Relaxed point defects in InSc3O10Ba6S4Cu4 (Amm2)

Each is one defect in a periodic cell, named by the atoms that it adds and removes. Nearby atoms may have rearranged, and its site needn't be the most stable one. Unless it was free, the lattice is the bulk crystal's, which may come from another functional.

S in place of one Sc atom (Ba24Cu16In4O40S17Sc11, charge -5), loosely relaxed in r2SCAN:
112
Lattice="0 -11.7375 0 -11.7375 0 0 -5.8687 2.9344 -13.6536" pbc="T T T"
Ba -14.506 -8.721 -13.644
O -11.547 -8.653 -13.584
Ba -11.637 0.174 -13.622
Ba -8.749 -8.588 -13.477
Ba -6.158 -5.918 -13.526
Ba -11.515 -5.826 -13.526
Ba -8.847 -3.229 -13.526
Sc -14.82 -5.797 -11.807
In -5.712 -8.944 -11.669
O -13.308 -7.117 -11.731
In -5.855 -2.93 -11.673
In -11.889 -2.765 -11.692
Sc -8.727 -0.132 -11.746
Sc -14.66 -0.011 -11.74
O -13.244 1.415 -11.73
O -7.206 -7.6 -11.57
O -9.98 -7.017 -11.568
O -7.308 -4.371 -11.624
O -10.541 -4.256 -11.614
O -10.048 1.384 -11.645
O -13.46 -4.251 -11.542
O -7.193 1.233 -11.483
O -16.119 -1.459 -11.379
In -11.66 -8.722 -11.303
O -16.068 -7.342 -11.282
O -10.281 -1.391 -11.272
O -16.227 -4.462 -11.166
O -7.379 -1.551 -11.171
O -16.006 1.402 -11.164
O -13.26 -1.339 -11.104
S -9.323 -6.358 -10.157
Ba -6.211 -5.966 -9.813
Ba -12.035 -5.77 -9.831
Ba -8.906 -3.266 -9.821
Ba -8.715 -9.041 -9.742
Ba -14.514 -8.747 -9.701
Ba -11.675 0.16 -9.659
Ba -14.748 -2.948 -9.614
Ba -5.857 -0.078 -9.612
S -5.832 -8.853 -8.095
S -11.761 -2.912 -8.054
S -5.822 -2.909 -8.052
S -14.656 0.019 -8.121
S -14.737 -5.887 -8.022
S -8.785 -0.063 -8.05
S -11.735 -8.887 -7.559
S -8.663 -5.766 -7.5
Cu -10.471 -7.096 -7.06
Cu -10.577 -4.521 -6.949
Cu -4.59 -4.536 -6.869
Cu -7.402 -1.556 -6.867
Cu -9.985 -10.255 -6.789
Cu -7.29 -10.273 -6.769
Cu -4.332 -10.249 -6.787
Cu -7.28 -7.553 -6.787
Cu -4.525 -7.351 -6.796
Cu -13.196 -7.165 -6.829
Cu -13.266 -4.413 -6.803
Cu -10.222 -1.53 -6.782
Cu -13.213 -1.382 -6.813
Cu -4.344 -1.419 -6.775
Cu -7.222 -4.155 -6.721
Cu -13.369 1.354 -6.718
S -2.93 -2.907 -5.567
S -5.815 0.007 -5.561
S -3.002 -8.794 -5.455
S -11.72 -0.07 -5.491
S -8.663 -8.893 -5.365
S -5.824 -5.889 -5.411
S -11.833 -5.795 -5.382
S -8.759 -2.821 -5.388
Ba -11.717 -8.826 -4.111
Ba -8.799 -5.847 -4.147
Ba -11.725 -2.917 -4.05
Ba -2.962 -5.849 -4.01
Ba -5.825 -2.848 -3.984
Ba -8.704 0.003 -3.971
Ba -5.877 -8.794 -3.921
Ba -2.905 -0.048 -3.935
O -10.234 -10.281 -2.453
O -10.259 -7.304 -2.489
O -7.351 -4.363 -2.487
O -4.388 -10.285 -2.405
O -1.448 -7.332 -2.411
O -10.251 -4.392 -2.371
O -4.404 -4.352 -2.41
O -1.438 -4.391 -2.406
O -10.219 -1.487 -2.398
O -1.409 -10.305 -2.348
O -7.378 -7.279 -2.277
O -4.428 -7.288 -2.267
O -1.411 -1.511 -2.253
O -7.319 -10.251 -2.16
O -4.36 -1.468 -2.2
Sc -8.857 -8.78 -2.057
Sc -2.912 -8.806 -2.148
Sc -11.74 -5.886 -2.115
Sc -5.884 -5.793 -2.06
Sc -8.776 -2.931 -2.064
O -7.272 -1.435 -2.148
Sc -11.658 -0.005 -2.052
Sc -2.9 -2.984 -1.993
Sc -5.788 0.061 -1.872
O -2.913 -8.82 -0.271
Ba -8.831 -5.89 -0.21
Ba -11.734 -2.963 -0.162
O -9.153 -8.69 -0.116
O -11.659 -5.814 -0.146
O -6.026 -5.539 -0.131
O -2.827 -3.238 -0.059
O -8.878 -3.059 -0.08
O -11.454 -0.112 -0.116

S in place of one Sc atom (Ba24Cu16In4O40S17Sc11, charge -4, atomic moments summing to 0.7 μB), loosely relaxed in r2SCAN:
112
Lattice="0 -11.7375 0 -11.7375 0 0 -5.8687 2.9344 -13.6536" pbc="T T T"
O -11.557 -8.665 -13.61
Ba -8.731 -8.584 -13.48
Ba -6.152 -5.905 -13.527
Ba -11.512 -5.805 -13.53
Ba -8.838 -3.213 -13.534
Sc -14.792 -5.821 -11.78
In -5.73 -8.932 -11.664
In -5.847 -2.921 -11.675
In -11.879 -2.787 -11.695
Sc -8.754 -0.096 -11.727
Sc -14.656 -0.006 -11.724
O -7.218 -7.573 -11.575
O -13.269 -7.191 -11.611
O -7.303 -4.362 -11.609
O -10.517 -4.272 -11.614
O -13.215 1.441 -11.604
In -11.679 -8.739 -11.454
O -10.068 -7.102 -11.485
O -13.426 -4.292 -11.507
O -10.121 1.429 -11.519
O -16.11 -1.451 -11.374
O -7.231 1.27 -11.442
O -16.064 -7.348 -11.287
O -10.287 -1.387 -11.302
O -16.203 -4.464 -11.225
O -7.383 -1.52 -11.246
O -16.019 1.402 -11.195
O -13.262 -1.357 -11.14
S -9.335 -6.375 -10.1
Ba -6.192 -5.952 -9.815
Ba -12.033 -5.756 -9.759
Ba -8.893 -3.245 -9.831
Ba -8.697 -9.042 -9.669
Ba -14.564 -8.765 -9.668
Ba -14.741 -2.948 -9.617
Ba -5.856 -0.074 -9.62
Ba -11.692 0.099 -9.642
S -5.825 -8.859 -8.083
S -5.809 -2.902 -8.055
S -8.797 -0.075 -8.067
S -14.636 0.032 -8.121
S -14.735 -5.888 -8.022
S -11.766 -2.918 -8.05
S -11.705 -8.828 -7.8
S -8.645 -5.763 -7.519
Cu -10.479 -7.097 -6.97
Cu -10.515 -4.476 -6.919
Cu -4.602 -4.544 -6.871
Cu -7.37 -1.514 -6.864
Cu -4.317 -10.264 -6.802
Cu -7.264 -7.536 -6.788
Cu -13.229 -7.255 -6.799
Cu -4.528 -7.333 -6.799
Cu -13.278 -4.445 -6.782
Cu -7.238 -4.128 -6.753
Cu -10.189 -1.579 -6.814
Cu -13.216 -1.397 -6.82
Cu -4.316 -1.414 -6.791
Cu -13.271 1.423 -6.762
Cu -10.128 1.416 -6.769
Cu -7.331 1.421 -6.781
S -2.921 -2.907 -5.565
S -5.816 0.006 -5.576
S -2.959 -8.791 -5.493
S -11.711 -0.03 -5.532
S -8.716 -8.894 -5.442
S -5.814 -5.891 -5.399
S -11.825 -5.815 -5.406
S -8.763 -2.831 -5.398
Ba -11.714 -8.819 -4.067
Ba -8.795 -5.851 -4.136
Ba -11.724 -2.91 -4.051
Ba -2.954 -5.849 -3.993
Ba -5.824 -2.855 -4.001
Ba -8.714 0.005 -3.984
Ba -2.897 -0.034 -3.956
Ba -5.879 -8.8 -3.943
O -10.254 -7.305 -2.458
O -7.348 -4.36 -2.471
O -10.23 -10.283 -2.433
O -4.389 -10.28 -2.428
O -1.451 -7.33 -2.386
O -10.25 -4.387 -2.365
O -1.438 -4.378 -2.383
O -4.406 -4.346 -2.391
O -10.22 -1.479 -2.391
O -1.414 -10.297 -2.339
O -7.376 -7.283 -2.299
O -4.427 -7.295 -2.278
O -1.409 -1.501 -2.283
O -7.321 -10.259 -2.202
O -4.37 -1.46 -2.249
O -7.274 -1.434 -2.168
Sc -2.921 -8.806 -2.124
Sc -11.739 -5.879 -2.098
Sc -5.882 -5.804 -2.066
Sc -8.778 -2.929 -2.057
Sc -8.84 -8.783 -2.049
Sc -2.907 -2.958 -1.998
Sc -11.671 -0.002 -2.042
Sc -5.791 0.061 -1.912
O -2.938 -8.832 -0.24
Ba -8.831 -5.893 -0.191
O -9.062 -8.737 -0.092
O -11.655 -5.81 -0.136
O -6.029 -5.574 -0.133
Ba -11.745 -2.964 -0.143
O -8.838 -3.016 -0.061
O -11.476 -0.119 -0.108
Ba -8.671 -11.666 -0.035
O -2.876 -3.118 -0.045
Ba -5.782 -2.8 -0.021

S in place of one In atom (Ba24Cu16In3O40S17Sc12, charge +1), loosely relaxed in r2SCAN:
112
Lattice="0 -11.7375 0 -11.7375 0 0 -5.8687 2.9344 -13.6536" pbc="T T T"
Ba -14.591 2.854 -13.636
Ba -8.884 2.862 -13.636
Ba -5.861 0.04 -13.494
O -5.868 -8.663 -13.333
S -5.869 -8.355 -11.776
O -16.381 -7.374 -11.665
O -7.096 -7.373 -11.668
Sc -14.621 -5.807 -11.701
Sc -8.861 -5.803 -11.702
Sc -14.632 -0.054 -11.7
Sc -8.847 -0.051 -11.699
In -11.737 -8.805 -11.579
In -11.74 -2.953 -11.613
In -5.871 -2.967 -11.58
O -15.984 1.373 -11.507
O -7.492 1.376 -11.509
O -13.22 -4.46 -11.377
O -10.26 -4.459 -11.373
O -16.108 -1.495 -11.377
O -7.37 -1.493 -11.377
O -13.188 1.408 -11.384
O -10.287 1.41 -11.381
O -13.324 -7.361 -11.34
O -10.152 -7.359 -11.335
O -16.138 -4.51 -11.3
O -7.34 -4.511 -11.298
O -13.216 -1.505 -11.311
O -10.263 -1.503 -11.321
Ba -5.869 0.146 -9.784
Ba -14.756 -8.913 -9.684
Ba -8.724 -8.915 -9.678
Ba -11.742 -5.908 -9.593
Ba -14.686 -2.927 -9.594
Ba -8.797 -2.922 -9.598
Ba -11.737 -0.018 -9.616
Ba -5.863 -5.82 -9.476
S -11.74 -8.821 -8.13
S -14.679 -5.895 -8.117
S -8.8 -5.895 -8.12
S -11.736 -2.951 -8.099
S -5.872 -2.921 -8.077
S -14.674 0.001 -8.072
S -8.8 0.005 -8.079
S -5.869 -8.786 -7.984
Cu -13.237 -7.404 -6.858
Cu -7.277 -1.39 -6.853
Cu -13.209 -10.254 -6.817
Cu -10.266 -10.256 -6.835
Cu -10.259 -7.393 -6.833
Cu -7.431 -7.356 -6.818
Cu -4.309 -7.371 -6.803
Cu -13.189 -4.363 -6.782
Cu -10.275 -4.367 -6.798
Cu -7.382 -4.392 -6.779
Cu -4.364 -4.384 -6.796
Cu -13.178 -1.464 -6.8
Cu -10.291 -1.453 -6.786
Cu -4.466 -1.399 -6.831
Cu -7.333 1.41 -6.796
Cu -4.404 1.408 -6.808
S -11.74 -5.88 -5.598
S -5.869 -5.863 -5.582
S -8.811 -2.91 -5.555
S -2.928 -2.912 -5.557
S -8.827 -8.823 -5.516
S -2.91 -8.826 -5.506
S -11.736 0.009 -5.545
S -5.871 0.006 -5.477
Ba -11.73 -8.802 -4.01
Ba -5.875 -8.786 -4.045
Ba -8.805 -5.874 -4.031
Ba -2.931 -5.862 -4.033
Ba -11.742 -2.887 -3.964
Ba -5.863 -2.934 -4.023
Ba -8.827 0.009 -3.979
Ba -2.905 -0.004 -3.98
O -7.337 -10.257 -2.295
O -4.395 -10.256 -2.305
O -10.273 -7.326 -2.275
O -7.334 -7.339 -2.288
O -4.4 -7.339 -2.29
O -1.462 -7.325 -2.282
O -10.262 -4.386 -2.332
O -7.34 -4.404 -2.323
O -4.394 -4.403 -2.318
O -1.473 -4.387 -2.328
O -7.343 -1.46 -2.281
O -4.389 -1.46 -2.278
O -10.297 -10.269 -2.19
O -1.437 -10.267 -2.184
O -10.288 -1.421 -2.124
O -1.444 -1.421 -2.126
Sc -8.794 -8.798 -2.011
Sc -2.94 -8.797 -2.01
Sc -5.866 -5.857 -2.033
Sc -11.736 -5.814 -2.017
Sc -8.794 -2.942 -2.005
Sc -2.937 -2.941 -2.008
Sc -5.864 0.006 -2.02
Sc -11.736 0.033 -1.869
Ba -11.738 -8.615 -0.156
Ba -5.863 -8.792 -0.121
O -5.874 -5.871 -0.062
Ba -8.791 -5.837 -0.075
Ba -2.953 -5.839 -0.073
O -5.866 -11.695 -0.041
O -8.781 -8.767 -0.014
O -2.958 -8.763 -0.014
O -11.742 -5.871 -0.043
O -8.714 -3.031 -0.039
O -3.014 -3.024 -0.041
Ba -5.866 -2.946 -0.021

Ba in place of one O atom (Ba25Cu16In4O39S16Sc12, charge +2), loosely relaxed in r2SCAN:
112
Lattice="0 -11.7375 0 -11.7375 0 0 -5.8687 2.9344 -13.6536" pbc="T T T"
O -8.768 0.019 -13.65
O -5.868 -8.638 -13.641
Ba -17.567 0.018 -13.602
Ba -8.75 -8.795 -13.541
Ba -5.884 -6.196 -12.118
Sc -8.966 -5.822 -11.653
Sc -14.503 -5.745 -11.724
Sc -14.591 -0.104 -11.697
Sc -8.768 0.003 -11.665
In -11.802 -8.802 -11.63
In -5.84 -3.001 -11.648
In -11.676 -2.891 -11.634
O -13.162 -4.419 -11.471
O -16.025 -1.633 -11.451
O -10.457 -7.212 -11.445
O -7.301 -1.471 -11.446
O -10.219 1.496 -11.399
In -5.703 -8.989 -11.287
O -13.461 -7.391 -11.323
O -13.158 -1.485 -11.28
O -10.197 -1.409 -11.348
O -16.07 1.162 -11.332
O -13.209 1.407 -11.335
O -7.317 1.411 -11.316
O -10.266 -4.363 -11.238
O -7.361 -4.425 -11.173
O -7.705 -7.27 -11.071
O -16.083 -4.615 -11.027
Ba -8.859 -8.85 -9.553
Ba -11.765 -5.867 -9.578
Ba -14.633 -2.953 -9.585
Ba -8.785 -2.904 -9.592
Ba -5.847 -0.132 -9.598
Ba -11.693 0.004 -9.615
Ba -14.657 -8.929 -9.515
Ba -5.96 -5.879 -9.006
S -14.667 -5.869 -8.052
S -11.738 -2.936 -8.096
S -14.681 -0.078 -8.106
S -8.765 -0.06 -8.093
S -8.863 -5.829 -7.955
S -5.844 -2.919 -7.986
S -5.881 -8.903 -7.91
S -11.75 -8.808 -7.949
Cu -10.299 -7.26 -6.86
Cu -13.207 -7.199 -6.858
Cu -7.507 -7.497 -6.759
Cu -13.163 -4.348 -6.764
Cu -10.304 -4.304 -6.793
Cu -4.229 -4.264 -6.779
Cu -13.197 -1.488 -6.818
Cu -10.269 -1.503 -6.801
Cu -4.365 -1.466 -6.758
Cu -7.313 -1.449 -6.77
Cu -13.307 1.285 -6.806
Cu -10.168 1.31 -6.819
Cu -7.349 1.34 -6.792
Cu -4.384 1.314 -6.781
Cu -4.272 -7.444 -6.739
Cu -7.433 -4.212 -6.715
S -5.859 -5.866 -5.673
S -11.728 -0.04 -5.583
S -8.81 -8.884 -5.492
S -2.924 -8.87 -5.545
S -11.742 -5.799 -5.489
S -8.83 -2.879 -5.463
S -2.878 -2.895 -5.478
S -5.85 -0.045 -5.454
Ba -11.743 -8.828 -4.431
Ba -5.849 -8.807 -4.088
Ba -8.744 -5.837 -4.102
Ba -2.961 -5.827 -4.064
Ba -11.721 -2.869 -3.993
Ba -5.838 -2.94 -3.997
Ba -8.784 -0.026 -4.019
Ba -2.928 -0.017 -3.983
O -10.195 -7.272 -2.552
O -10.231 -10.277 -2.468
O -1.471 -10.254 -2.46
O -1.503 -7.267 -2.527
O -7.311 -10.255 -2.287
O -4.403 -10.243 -2.269
O -7.302 -7.342 -2.287
O -4.4 -7.343 -2.32
O -10.239 -4.372 -2.304
O -7.318 -4.414 -2.304
O -4.362 -4.392 -2.269
O -1.444 -4.36 -2.263
O -7.321 -1.464 -2.282
O -4.389 -1.47 -2.251
O -10.249 -1.45 -2.19
O -1.444 -1.442 -2.236
Sc -8.717 -8.805 -2.118
Sc -2.984 -8.797 -2.074
Sc -11.717 -5.746 -2.142
Sc -5.832 -5.851 -2.018
Sc -8.762 -2.93 -2.021
Sc -2.912 -2.899 -1.978
Sc -11.731 -0.024 -1.972
Sc -5.843 -0.009 -2.015
Ba -11.7 -8.661 -1.245
Ba -5.834 -8.81 -0.153
Ba -8.777 -5.833 -0.169
O -5.937 -11.718 -0.06
O -8.944 -8.802 -0.054
O -11.685 -6.038 -0.132
O -5.809 -5.868 -0.065
Ba -2.877 -5.829 -0.077
Ba -8.782 -0.052 -0.1
O -2.839 -8.756 -0.027
O -8.721 -2.99 -0.034
Ba -5.808 -2.905 -0.035

Ba in place of one O atom (Ba25Cu16In4O39S16Sc12, charge +4), loosely relaxed in r2SCAN:
112
Lattice="0 -11.7375 0 -11.7375 0 0 -5.8687 2.9344 -13.6536" pbc="T T T"
Ba -6.454 -3.508 -13.565
O -16.305 -4.349 -11.764
O -7.276 -1.629 -11.754
Sc -14.695 -5.844 -11.712
Sc -8.742 -5.801 -11.71
Sc -8.784 -0.027 -11.695
In -5.864 -8.894 -11.572
In -11.716 -8.781 -11.619
In -11.831 -2.934 -11.575
Sc -14.689 -0.021 -11.637
O -10.203 -7.269 -11.519
O -7.333 -7.348 -11.475
O -10.289 -4.401 -11.463
O -16.119 -7.33 -11.421
O -13.223 -7.279 -11.399
O -10.268 -1.456 -11.412
O -13.219 1.453 -11.427
O -10.216 1.45 -11.391
O -13.322 -4.4 -11.296
O -13.237 -1.423 -11.279
O -16.092 1.431 -11.293
O -7.334 1.354 -11.313
O -16.116 -1.453 -11.199
O -7.344 -4.407 -11.135
In -5.826 -2.898 -10.747
Ba -8.809 -8.79 -9.684
Ba -11.732 -5.885 -9.673
Ba -14.629 -8.778 -9.647
Ba -5.876 -6.014 -9.599
Ba -8.956 -2.955 -9.579
Ba -11.721 0.047 -9.639
Ba -14.544 -2.898 -9.477
Ba -5.825 0.119 -9.488
S -5.868 -2.956 -8.176
S -8.816 0.032 -8.181
S -5.868 -8.807 -8.066
S -14.658 -5.892 -8.079
S -14.614 0.076 -8.118
S -11.715 -8.757 -8.025
S -8.831 -5.889 -8.05
S -11.745 -2.948 -7.975
Cu -10.173 -7.415 -6.859
Cu -10.355 -4.519 -6.851
Cu -10.195 -10.271 -6.819
Cu -13.205 -10.23 -6.803
Cu -7.43 -10.226 -6.794
Cu -4.306 -10.197 -6.799
Cu -13.218 -7.352 -6.81
Cu -7.347 -7.43 -6.821
Cu -4.373 -7.394 -6.791
Cu -13.188 -4.543 -6.798
Cu -4.377 -4.467 -6.79
Cu -7.325 -4.405 -6.848
Cu -13.205 -1.331 -6.802
Cu -10.246 -1.336 -6.807
Cu -7.5 -1.322 -6.766
Cu -4.184 -1.261 -6.688
S -5.88 -5.866 -5.61
S -8.782 -2.933 -5.645
S -2.958 -2.948 -5.607
S -5.867 -0.006 -5.648
S -8.804 -8.814 -5.47
S -2.917 -8.783 -5.494
S -11.723 0.029 -5.539
S -11.749 -5.875 -5.38
Ba -8.717 -5.85 -4.129
Ba -11.728 -2.844 -4.147
Ba -11.732 -8.914 -4.021
Ba -5.84 -8.823 -3.992
Ba -3.062 -5.865 -4.014
Ba -5.877 -2.888 -4.035
Ba -8.762 -0.011 -3.98
Ba -2.941 0.042 -3.955
Sc -11.703 -5.824 -2.746
O -7.398 -7.324 -2.366
O -1.432 -7.295 -2.436
O -7.382 -4.397 -2.38
O -10.267 -1.521 -2.375
O -1.458 -1.534 -2.364
O -7.315 -10.248 -2.295
O -10.304 -4.433 -2.313
O -4.449 -4.389 -2.257
O -4.379 -1.454 -2.301
O -10.258 -10.317 -2.249
O -1.437 -10.295 -2.189
O -4.431 -7.309 -2.202
O -7.339 -1.475 -2.216
O -4.35 -10.219 -2.143
Sc -5.984 -5.861 -2.068
O -1.418 -4.516 -2.051
Sc -11.728 -0.115 -2.066
Sc -8.801 -8.809 -2.02
Sc -2.862 -8.728 -1.957
O -10.389 -7.28 -2.047
Sc -8.818 -2.955 -2.006
Sc -2.944 -2.936 -2.007
Sc -5.848 0.013 -2.001
Ba -11.542 -9.41 -0.054
O -6.094 -5.839 -0.064
O -11.704 -0.224 -0.063
O -5.875 -0.013 -0.055
O -8.721 -8.851 -0.036
Ba -5.892 -8.852 -0.039
O -2.554 -8.411 -0.001
Ba -8.752 -5.875 -0.046
Ba -3.539 -5.673 -0.047
O -8.864 -3.004 0
Ba -11.744 -2.881 -0.042
O -2.992 -2.86 -0.026
Ba -5.932 -2.835 -0.011
Ba -8.705 -0.063 -0.001
Ba -2.976 -0.025 -0.02

Ba in place of one O atom (Ba25Cu16In4O39S16Sc12, charge -2), relaxed in r2SCAN:
112
Lattice="0 -11.7375 0 -11.7375 0 0 -5.8687 2.9344 -13.6536" pbc="T T T"
Ba -14.712 -8.787 -13.649
O -14.872 -6.041 -13.612
Ba -17.575 -0.026 -13.613
Ba -11.772 -0.03 -13.579
Ba -12.714 -4.623 -12.699
O -10.23 -4.896 -12.048
Sc -8.653 -6.006 -11.923
O -14.753 -3.702 -11.885
O -7.256 -4.63 -11.822
In -11.526 -8.718 -11.747
In -6.119 -8.681 -11.68
In -5.692 -3.047 -11.679
Sc -8.768 -0.221 -11.692
Sc -14.693 0.141 -11.699
Sc -15.238 -5.649 -11.495
O -7.324 1.114 -11.48
O -10.189 1.298 -11.513
O -13.261 1.751 -11.529
O -16.164 -1.292 -11.413
O -16.142 1.569 -11.396
O -7.342 -1.731 -11.335
O -16.274 -7.288 -11.244
O -13.147 -1.037 -11.126
O -13.539 -6.347 -10.837
In -11.758 -2.646 -10.755
O -10.097 -1.428 -10.77
O -4.867 -4.463 -10.401
O -8.879 -6.595 -10.105
Ba -8.748 -9.026 -9.669
Ba -14.629 -8.565 -9.732
Ba -8.625 -3.218 -9.664
Ba -5.836 0.004 -9.679
Ba -11.353 -5.934 -9.546
Ba -14.767 -2.869 -9.512
Ba -11.696 0.322 -9.523
Ba -6.288 -6.137 -9.406
S -14.643 0.109 -8.069
S -8.723 -0.015 -7.995
S -5.838 -8.897 -7.928
S -11.681 -8.718 -7.879
S -14.708 -5.87 -7.854
S -5.863 -2.822 -7.892
S -11.702 -2.832 -7.814
S -8.777 -5.743 -7.37
Cu -13.281 -1.382 -6.86
Cu -13.199 -10.225 -6.765
Cu -9.971 -7.627 -6.833
Cu -4.277 -7.483 -6.766
Cu -13.108 -7.201 -6.829
Cu -13.065 -4.526 -6.785
Cu -4.546 -4.511 -6.809
Cu -10.064 -1.532 -6.788
Cu -7.413 -1.525 -6.779
Cu -4.337 -1.346 -6.776
Cu -7.207 1.292 -6.777
Cu -10.109 1.445 -6.768
Cu -4.314 1.461 -6.797
Cu -7.322 -7.562 -6.689
Cu -10.41 -4.316 -6.652
Cu -7.152 -4.278 -6.69
S -2.901 -2.984 -5.587
S -11.65 0.008 -5.561
S -8.684 -8.927 -5.35
S -2.868 -8.892 -5.388
S -5.817 -6.014 -5.417
S -5.8 -0.046 -5.389
S -11.724 -5.899 -5.318
S -8.757 -2.902 -5.297
Ba -5.808 -8.86 -4.059
Ba -11.582 -8.848 -4.124
Ba -2.896 -5.958 -4.099
Ba -8.739 -5.909 -4.094
Ba -5.787 -3.052 -4.085
Ba -11.741 -2.944 -4.053
Ba -2.808 -0.171 -4.124
Ba -8.745 -0.012 -4.025
O -4.252 -10.465 -2.589
O -1.304 -10.385 -2.571
O -4.32 -4.521 -2.487
O -7.297 -4.454 -2.371
O -1.44 -4.506 -2.383
O -10.261 -4.394 -2.41
O -7.28 -1.563 -2.419
O -4.304 -1.633 -2.398
O -10.199 -1.493 -2.385
O -7.232 -10.351 -2.283
O -10.191 -10.311 -2.323
Sc -2.731 -8.972 -2.293
O -4.28 -7.488 -2.264
O -1.358 -7.457 -2.328
O -10.166 -7.37 -2.332
O -1.423 -1.584 -2.226
Sc -5.8 -0.233 -2.241
Sc -11.711 -5.9 -2.13
Sc -8.763 -2.919 -2.142
Sc -11.641 -0.079 -2.099
O -7.216 -7.43 -2.01
Sc -5.783 -5.886 -2.006
Sc -2.908 -3.133 -2.048
Sc -8.733 -8.863 -1.929
Ba -5.286 -9.412 -0.628
Ba -8.929 -5.596 -0.434
O -2.708 -9.379 -0.307
Ba -11.724 -8.867 -0.32
Ba -2.808 -0.363 -0.252
O -5.672 -0.22 -0.268
Ba -2.947 -6.068 -0.063
O -11.617 -5.88 -0.141
O -5.674 -5.561 -0.096
O -8.788 -2.883 -0.088
O -11.637 -0.07 -0.149
O -2.975 -3.248 -0.05

Ba in place of one O atom (Ba25Cu16In4O39S16Sc12, charge +3, atomic moments summing to 0.8 μB), loosely relaxed in r2SCAN:
112
Lattice="0 -11.7375 0 -11.7375 0 0 -5.8687 2.9344 -13.6536" pbc="T T T"
Ba -6.346 -3.395 -13.415
O -16.226 -1.549 -12.075
Sc -14.682 -5.853 -11.708
Sc -8.731 -5.793 -11.711
O -16.248 -4.432 -11.692
O -7.368 -1.571 -11.676
Sc -14.728 -0.06 -11.747
Sc -8.796 -0.014 -11.703
In -5.857 -8.899 -11.566
In -11.732 -8.798 -11.632
In -11.842 -2.926 -11.58
O -10.202 -7.269 -11.521
O -7.322 -7.334 -11.455
O -10.276 -4.387 -11.46
O -16.095 -7.376 -11.423
O -13.21 -7.299 -11.373
O -10.323 -1.427 -11.426
O -13.246 1.423 -11.44
O -10.237 1.461 -11.36
O -13.284 -4.428 -11.264
O -7.363 1.39 -11.288
O -7.318 -4.381 -11.207
O -13.339 -1.476 -11.228
O -16.142 1.337 -11.247
In -5.667 -2.746 -10.683
Ba -14.64 -8.823 -9.669
Ba -8.817 -8.771 -9.692
Ba -11.699 -5.891 -9.68
Ba -5.858 -5.913 -9.667
Ba -8.859 -2.92 -9.67
Ba -11.764 0.032 -9.661
Ba -14.517 -2.993 -9.413
Ba -5.926 0.142 -9.437
S -5.872 -8.773 -8.072
S -14.685 0.013 -8.101
S -8.83 0.03 -8.092
S -11.747 -8.773 -8.034
S -14.653 -5.893 -8.042
S -8.838 -5.889 -8.028
S -11.717 -2.953 -7.988
S -5.901 -2.949 -7.774
Cu -10.252 -10.255 -6.85
Cu -10.171 -7.47 -6.861
Cu -13.233 -10.272 -6.798
Cu -7.395 -10.188 -6.76
Cu -4.314 -10.198 -6.795
Cu -7.336 -7.39 -6.819
Cu -4.401 -7.38 -6.804
Cu -13.197 -7.336 -6.81
Cu -13.122 -4.548 -6.776
Cu -7.419 -4.456 -6.794
Cu -4.417 -4.539 -6.787
Cu -10.27 -4.431 -6.835
Cu -10.256 -1.417 -6.815
Cu -7.497 -1.433 -6.779
Cu -13.249 -1.331 -6.78
Cu -4.309 -1.394 -6.731
S -2.893 -2.963 -5.555
S -5.862 0.054 -5.587
S -8.81 -8.808 -5.467
S -2.909 -8.782 -5.509
S -5.886 -5.92 -5.505
S -8.838 -2.935 -5.495
S -11.737 0.017 -5.545
S -11.734 -5.881 -5.364
Ba -8.729 -5.87 -4.095
Ba -5.86 -2.9 -4.068
Ba -11.741 -2.841 -4.114
Ba -11.736 -8.915 -4.02
Ba -5.83 -8.817 -3.987
Ba -3.05 -5.868 -4.013
Ba -8.775 0.009 -4.015
Ba -2.942 0.037 -3.977
Sc -11.71 -5.833 -2.705
O -7.378 -7.331 -2.36
O -1.42 -7.287 -2.401
O -7.364 -4.396 -2.387
O -10.267 -1.494 -2.368
O -1.462 -1.506 -2.357
O -7.317 -10.249 -2.291
O -10.302 -4.431 -2.262
O -4.435 -4.389 -2.254
O -7.318 -1.454 -2.317
O -4.379 -1.455 -2.315
O -10.26 -10.302 -2.239
O -1.434 -10.283 -2.196
O -4.415 -7.307 -2.192
O -4.345 -10.218 -2.147
O -10.362 -7.285 -2.072
Sc -5.968 -5.859 -2.079
O -1.42 -4.492 -2.065
Sc -8.795 -2.928 -2.068
Sc -11.727 -0.095 -2.059
Sc -8.791 -8.807 -2.017
Sc -2.858 -8.729 -1.962
Sc -2.937 -2.926 -2.018
Sc -5.845 0.016 -2.031
Ba -8.734 -5.868 -0.074
O -6.065 -5.827 -0.066
Ba -11.736 -2.853 -0.067
O -8.717 -2.857 -0.081
Ba -5.919 -2.834 -0.061
O -11.698 -0.182 -0.053
O -5.876 -0.022 -0.073
Ba -11.571 -9.351 -0.04
O -8.702 -8.846 -0.035
Ba -5.876 -8.849 -0.032
O -2.603 -8.47 -0.006
Ba -3.504 -5.704 -0.048
O -2.99 -2.838 -0.035
Ba -8.7 -0.05 -0.042
Ba -2.976 -0.008 -0.021
